Relaxed structures from a DFT study of F on O's site in amorphous In-Ga-Zn oxide (In:Ga:Zn = 5:1:6)

They can include metastable forms and reference structures, such as a clean host or a free molecule. Learned potentials proposed many of the starting structures, and made any amorphous part.

A periodic cell (FGa6In30O89Zn36, charge +1), relaxed in r2SCAN:
162
Lattice="12.6607 0 0 0 12.6607 0 0 0 12.6607" pbc="T T T"
O 7.779 0.256 0.113
Zn 0.468 7.103 0.068
O 10.06 3.78 0.162
Zn 2.379 2.266 0.251
O 5.696 6.995 0.266
O 2.162 11.96 0.267
O 11.265 7.965 0.486
O 2.776 4.2 0.624
In 3.806 6.038 0.563
In 2.61 9.865 0.627
Zn 5.474 2.375 0.677
O 6.931 3.594 0.704
O 6.916 9.494 0.788
In 6.245 11.491 0.797
In 6.875 5.628 1.308
In 11.707 0.082 1.372
O 3.274 7.882 1.395
O 11.887 2.247 1.649
O 8.648 6.918 1.572
Zn 5.168 8.569 1.579
O 4.471 10.466 1.565
O 11.752 10.539 1.599
Zn 9.691 10.633 1.628
Zn 8.205 0.829 1.915
Ga 10.299 3.212 1.9
O 0.633 6.666 1.985
O 2.345 1.809 2.133
O 4.827 5.183 2.249
Zn 2.394 12.49 2.222
Zn 7.715 8.465 2.333
Zn 11.662 7.826 2.44
O 9.896 12.502 2.362
O 5.337 2.486 2.586
O 2.051 10.055 2.62
O 6.547 12.563 2.646
O 8.876 2.426 2.698
Zn 0.107 5.007 2.682
In 3.427 3.616 2.81
O 0.45 12.573 2.911
O 10.896 4.595 2.989
O 8.626 9.969 3.139
Zn 7.193 3.27 3.172
In 2.15 7.824 3.185
O 5.996 7.78 3.166
O 7.581 5.173 3.262
Zn 9.453 5.934 3.252
In 0.527 2.013 3.36
Zn 4.085 10.42 3.54
In 0.217 10.484 3.455
O 1.403 3.921 3.628
Zn 4.875 6.297 3.85
O 3.534 12.306 3.87
In 5.135 1.02 4.045
O 2.934 6.007 4.047
O 10.446 7.495 3.956
O 0.262 8.386 3.984
Zn 7.391 11.327 3.959
In 10.359 0.129 4.446
O 11.43 1.952 4.63
O 3.64 8.725 4.551
O 11.07 10.754 4.552
O 5.804 10.537 4.725
O 8.382 0.05 4.931
O 3.872 2.712 4.852
O 6.876 2.637 5.029
Zn 10.689 3.815 5.035
Zn 5.872 8.621 4.964
In 9.52 9.214 4.986
Zn 7.628 6.054 5.058
F 1.222 1.085 5.214
Ga 1.712 5.279 5.204
O 7.783 7.986 5.325
O 12.457 5.066 5.396
O 9.337 5.188 5.436
In 11.966 7.11 5.542
O 1.246 10.662 5.468
O 5.716 5.635 5.648
Zn 2.622 12.101 5.572
Zn 5.361 3.678 5.679
Ga 7.543 1.248 6.024
O 5.803 0.457 6.102
O 1.391 7.071 6.233
In 2.451 9.007 6.229
Zn 2.389 2.334 6.258
In 12.083 10.7 6.486
Zn 5.501 11.202 6.516
O 2.128 4.2 6.63
O 11.18 8.779 6.551
O 10.96 12.472 6.614
Zn 11.943 1.468 6.679
O 8.633 10.322 6.653
O 10.823 3.115 7.013
O 5.567 8.261 7.042
O 3.576 10.734 7.004
O 3.044 0.704 7.07
Zn 7.548 8.807 7.223
Zn 9.458 5.443 7.318
Ga 5.33 6.465 7.271
In 12.604 4.2 7.547
Zn 4.847 1.347 7.57
O 5.272 3.308 7.646
O 8.361 1.18 7.678
O 0.705 2.199 7.79
O 11.29 6.033 7.755
In 9.213 11.866 7.931
O 8.72 7.408 8.028
O 3.756 6.122 8.145
Zn 3.348 4.247 8.18
Zn 1.715 6.801 8.216
O 2.548 8.567 8.321
O 6.114 10.652 8.28
O 0.488 11.038 8.314
In 10.738 8.081 8.536
In 2.54 11.939 8.542
O 8.465 4.242 8.569
In 9.79 2.524 8.766
Ga 6.643 3.936 8.768
O 6.256 5.798 8.825
In 4.494 9.38 8.761
O 1.122 5.153 9.078
O 10.387 10.092 9.133
O 10.64 0.179 9.372
O 4.818 0.652 9.358
O 0.053 7.825 9.368
Ga 11.723 11.379 9.487
Zn 1.463 2.09 9.557
O 3.102 3.26 9.789
O 11.399 3.662 9.772
In 8.004 6.621 9.808
O 8.263 11.655 9.945
In 6.255 11.961 9.891
In 11.924 5.769 9.993
Zn 4.584 6.517 9.981
In 1.351 9.307 10.043
O 3.115 10.535 10.048
O 1.994 0.361 10.241
O 5.473 8.199 10.156
O 10.208 6.843 10.342
O 6.422 3.167 10.398
Zn 4.674 2.305 10.468
Zn 9.053 9.956 10.672
O 9.316 2.09 10.784
O 12.609 10.776 10.976
In 1.943 4.54 11.149
O 8.213 8.334 11.117
O 3.259 6.126 11.221
In 9.441 0.086 11.408
O 0.992 2.603 11.518
Zn 3.575 12.384 11.476
O 5.288 11.47 11.623
Zn 0.738 12.492 11.616
In 11.554 2.82 11.716
In 8.146 3.529 11.705
O 8.045 5.62 11.655
O 0.16 5.443 11.845
Zn 6.388 8.517 11.813
O 11.578 0.623 12.031
O 1.275 8.777 12.119
O 4.152 1.603 12.237
In 9.531 7.075 12.348
O 9.883 10.765 12.281
Zn 11.762 9.775 12.454

A periodic cell (FGa6In30O89Zn36, charge +1), relaxed in HSE06:
162
Lattice="12.6607 0 0 0 12.6607 0 0 0 12.6607" pbc="T T T"
O 7.807 0.203 0.119
O 10.072 3.695 0.149
Zn 0.479 7.131 0.056
Zn 2.366 2.297 0.276
O 5.707 6.954 0.289
O 2.172 11.953 0.26
O 11.259 7.975 0.46
In 3.81 6.018 0.593
In 2.63 9.864 0.628
Zn 5.465 2.4 0.71
O 6.925 3.614 0.684
O 2.732 4.22 0.691
O 6.904 9.472 0.777
In 6.249 11.464 0.793
In 6.876 5.612 1.339
In 11.7 0.087 1.385
O 3.282 7.864 1.408
O 8.649 6.907 1.555
Zn 5.172 8.546 1.586
O 4.476 10.444 1.566
O 11.743 10.552 1.596
Zn 9.685 10.652 1.632
O 11.895 2.225 1.677
Zn 8.202 0.811 1.914
Ga 10.311 3.191 1.899
O 0.624 6.677 1.974
O 2.347 1.807 2.155
Zn 2.385 12.486 2.219
O 4.82 5.162 2.276
Zn 7.714 8.454 2.326
Zn 11.663 7.83 2.413
O 9.904 12.506 2.382
O 5.356 2.483 2.618
Zn 0.136 4.991 2.632
O 2.037 10.058 2.6
O 6.532 12.55 2.632
O 8.87 2.423 2.671
In 3.419 3.607 2.833
O 0.447 12.569 2.907
O 10.914 4.587 2.961
O 8.62 9.964 3.138
Zn 7.219 3.266 3.224
In 2.145 7.834 3.174
O 5.995 7.773 3.185
O 7.596 5.175 3.265
Zn 9.475 5.924 3.254
In 0.525 2.002 3.37
In 0.214 10.492 3.446
Zn 4.089 10.416 3.54
O 1.391 3.91 3.64
Zn 4.846 6.303 3.862
O 10.455 7.511 3.939
O 3.532 12.3 3.872
In 5.113 1.012 4.042
O 2.901 6.021 4.043
O 0.265 8.402 3.954
Zn 7.385 11.333 3.956
In 10.352 0.125 4.462
O 3.619 8.728 4.546
O 11.07 10.757 4.55
O 11.428 1.937 4.64
O 5.805 10.542 4.735
O 8.377 0.064 4.925
O 3.882 2.716 4.856
Zn 10.709 3.823 5.028
Zn 5.898 8.632 4.972
In 9.527 9.22 4.976
O 6.924 2.688 5.087
Zn 7.62 6.051 5.055
F 1.233 1.085 5.211
Ga 1.698 5.284 5.204
O 7.811 7.987 5.318
O 12.448 5.096 5.404
O 9.347 5.196 5.411
In 11.99 7.142 5.487
O 1.224 10.656 5.462
Zn 2.614 12.099 5.577
Zn 5.37 3.681 5.701
O 5.708 5.655 5.661
Ga 7.545 1.255 6.026
O 5.794 0.487 6.085
O 1.381 7.091 6.218
In 2.442 9.019 6.217
Zn 2.387 2.337 6.257
O 11.194 8.767 6.537
In 12.072 10.696 6.477
Zn 5.476 11.225 6.513
O 2.12 4.207 6.623
O 10.957 12.461 6.619
Zn 11.919 1.472 6.697
O 8.656 10.319 6.664
O 10.816 3.128 7.025
O 3.543 10.755 6.973
O 3.034 0.712 7.096
O 5.602 8.275 7.051
Zn 7.596 8.773 7.21
Zn 9.489 5.444 7.287
Ga 5.334 6.486 7.286
In 12.606 4.206 7.539
Zn 4.842 1.356 7.587
O 8.383 1.175 7.668
O 5.263 3.331 7.663
O 0.688 2.216 7.79
O 11.304 6.004 7.797
In 9.213 11.867 7.94
O 8.765 7.383 8.021
Zn 3.315 4.283 8.196
O 3.764 6.142 8.155
Zn 1.683 6.823 8.205
O 2.558 8.581 8.293
O 6.054 10.699 8.289
O 0.465 11.037 8.299
In 10.779 8.06 8.525
In 2.495 11.931 8.528
O 8.45 4.271 8.556
In 9.753 2.561 8.761
Ga 6.625 3.973 8.776
O 6.272 5.837 8.835
In 4.481 9.398 8.752
O 1.12 5.146 9.071
O 10.386 10.041 9.139
O 0.09 7.822 9.349
O 10.63 0.116 9.395
O 4.87 0.707 9.384
Ga 11.711 11.322 9.49
Zn 1.473 2.098 9.556
O 3.09 3.274 9.796
O 11.369 3.652 9.79
In 8.088 6.556 9.783
O 8.239 11.634 9.932
In 6.239 11.966 9.906
In 11.925 5.745 9.993
Zn 4.579 6.535 9.991
In 1.377 9.294 10.045
O 3.099 10.552 10.006
O 1.981 0.362 10.227
O 5.366 8.25 10.203
O 10.251 6.867 10.348
O 6.429 3.219 10.407
Zn 4.683 2.349 10.48
Zn 9.028 9.931 10.652
O 9.277 2.061 10.751
O 12.615 10.738 10.971
O 8.198 8.292 11.081
In 1.935 4.541 11.157
O 3.313 6.044 11.255
In 9.431 0.062 11.383
O 0.981 2.62 11.527
Zn 3.573 12.445 11.481
O 8.122 5.592 11.624
O 5.276 11.525 11.641
Zn 0.743 12.454 11.605
In 11.546 2.768 11.689
In 8.155 3.514 11.71
O 0.182 5.475 11.824
Zn 6.389 8.459 11.806
O 11.579 0.598 12.044
O 1.367 8.758 12.092
O 4.141 1.658 12.249
In 9.524 7.087 12.337
O 9.861 10.748 12.264
Zn 11.704 9.796 12.445
